Relaxed surfaces of NiPt5 (Cmmm)

Miller indices refer to the conventional cell with roughly a = 3.9 Å, b = 11.8 Å, c = 3.9 Å. A slab's termination, or an adsorbate's site, needn't be the most stable one. Unless it was free, the lattice is the bulk crystal's, which may come from another functional.

A (131) slab (6 Ni and 30 Pt atoms, net moment 12.9 μB), relaxed in r2SCAN:
36
Lattice="5.5015 0 0 1.3864 7.1564 0 0 0 25.5383" pbc="T T F"
Pt 1.424 3.853 7.15
Ni 2.759 1.536 7.191
Pt 5.556 1.482 7.19
Pt 4.152 3.915 7.19
Pt 2.765 6.295 7.158
Pt 5.548 6.346 7.204
Ni 1.385 7.14 9.346
Pt 4.134 2.294 9.392
Pt 1.385 2.363 9.424
Pt 4.132 7.125 9.402
Pt 2.758 4.799 9.473
Pt 5.489 4.756 9.473
Pt 1.346 0.733 11.586
Pt 4.101 0.774 11.639
Pt 1.369 5.578 11.623
Ni 4.109 5.55 11.642
Pt 2.731 3.191 11.691
Pt 5.496 3.239 11.731
Pt 2.727 6.339 13.847
Pt 5.463 6.291 13.807
Pt 5.472 1.599 13.899
Ni 1.349 3.979 13.896
Pt 4.089 3.952 13.916
Pt 2.725 1.64 13.953
Pt 2.686 0.01 16.114
Pt 5.439 0.079 16.146
Pt 1.326 2.405 16.137
Pt 2.7 4.73 16.065
Pt 5.471 4.773 16.066
Ni 4.073 2.39 16.192
Ni 1.313 0.838 18.347
Pt 4.017 0.892 18.349
Pt 5.411 3.184 18.334
Pt 1.306 5.614 18.349
Pt 2.693 3.235 18.381
Pt 4.034 5.677 18.389

A (010) slab (4 Ni and 20 Pt atoms, net moment 8.3 μB), relaxed in r2SCAN:
24
Lattice="5.5015 0 0 -0.0439 5.5014 0 0 0 23.9064" pbc="T T F"
Pt 1.399 1.41 7.198
Pt 4.137 1.397 7.182
Pt 1.364 4.148 7.182
Pt 4.128 4.161 7.198
Pt 2.756 0.006 9.035
Ni 2.721 2.743 9.013
Pt -0.016 2.756 9.035
Ni 5.45 5.494 9.013
Pt 1.348 1.359 10.901
Pt 4.077 4.11 10.901
Pt 4.108 1.368 10.954
Pt 1.335 4.119 10.954
Pt 2.723 2.745 13.005
Pt 5.465 2.736 12.952
Pt 2.692 5.487 12.952
Pt 5.452 5.496 13.005
Pt 4.088 1.348 14.871
Ni 1.35 1.361 14.893
Pt 1.315 4.098 14.871
Ni 4.079 4.112 14.893
Pt 2.672 2.694 16.709
Pt 5.436 2.707 16.724
Pt 5.401 5.445 16.709
Pt 2.663 5.457 16.724

A (151) slab (6 Ni and 30 Pt atoms, net moment 12.8 μB), relaxed in r2SCAN:
36
Lattice="5.5015 0 0 1.2987 8.9997 0 0 0 24.2961" pbc="T T F"
Pt 2.704 5.73 7.288
Pt 5.48 5.731 7.305
Pt 1.36 3.52 7.724
Ni 4.104 3.538 7.772
Pt 2.765 1.335 8.248
Pt 5.476 1.305 8.306
Pt 2.67 7.997 8.795
Pt 5.412 8.023 8.76
Ni 1.321 5.704 9.487
Pt 4.069 5.757 9.534
Pt 2.7 3.38 10.123
Pt 5.444 3.422 10.067
Pt 1.351 1.037 10.712
Pt 4.08 0.996 10.717
Pt 1.278 7.784 11.22
Ni 4.028 7.802 11.23
Pt 2.671 5.536 11.765
Pt 5.429 5.505 11.805
Pt 1.312 3.081 12.531
Pt 4.056 3.112 12.491
Pt 2.705 0.833 13.076
Ni 5.457 0.815 13.066
Pt 2.633 7.58 13.584
Pt 5.405 7.621 13.579
Pt 1.283 5.237 14.173
Pt 4.04 5.195 14.229
Ni 2.662 2.913 14.809
Pt 5.416 2.86 14.762
Pt 1.313 0.62 15.501
Pt 4.073 0.594 15.536
Pt 1.218 7.282 16.048
Pt 4.009 7.312 15.99
Ni 5.381 5.079 16.525
Pt 2.623 5.097 16.572
Pt 1.279 2.887 17.008
Pt 4.005 2.886 16.991

A (110) slab (6 Ni and 30 Pt atoms, net moment 12.1 μB), relaxed in r2SCAN:
36
Lattice="7.2895 0 0 3.1043 6.5955 0 0 0 25.2335" pbc="T T F"
Ni 9.338 5.925 7.435
Pt 6.77 1.888 7.844
Pt 4.591 5.322 7.844
Pt 7.218 4.58 8.315
Pt 2.058 1.306 8.432
Pt 4.576 0.633 8.857
Pt 2.521 3.871 8.857
Pt 5.086 3.227 9.457
Pt 10.264 6.513 9.634
Pt 7.814 2.666 10.217
Pt 5.74 5.935 10.217
Ni 3.1 1.967 10.73
Ni 8.285 5.257 10.763
Pt 5.673 1.318 11.374
Pt 3.608 4.571 11.374
Pt 6.283 3.987 12.032
Pt 1.082 0.686 12.062
Pt 8.828 3.282 12.617
Pt 6.729 6.59 12.617
Pt 4.081 2.59 13.172
Pt 9.273 5.884 13.202
Pt 6.779 1.958 13.86
Pt 4.659 5.3 13.86
Ni 2.063 1.309 14.503
Ni 7.272 4.614 14.47
Pt 4.638 0.61 15.016
Pt 2.527 3.937 15.016
Pt 5.292 3.358 15.599
Pt 0.077 0.049 15.777
Pt 7.876 2.643 16.376
Pt 5.746 6.001 16.376
Pt 3.105 1.97 16.802
Pt 8.338 5.291 16.918
Pt 5.682 1.388 17.39
Pt 3.676 4.55 17.39
Ni 6.219 3.946 17.798
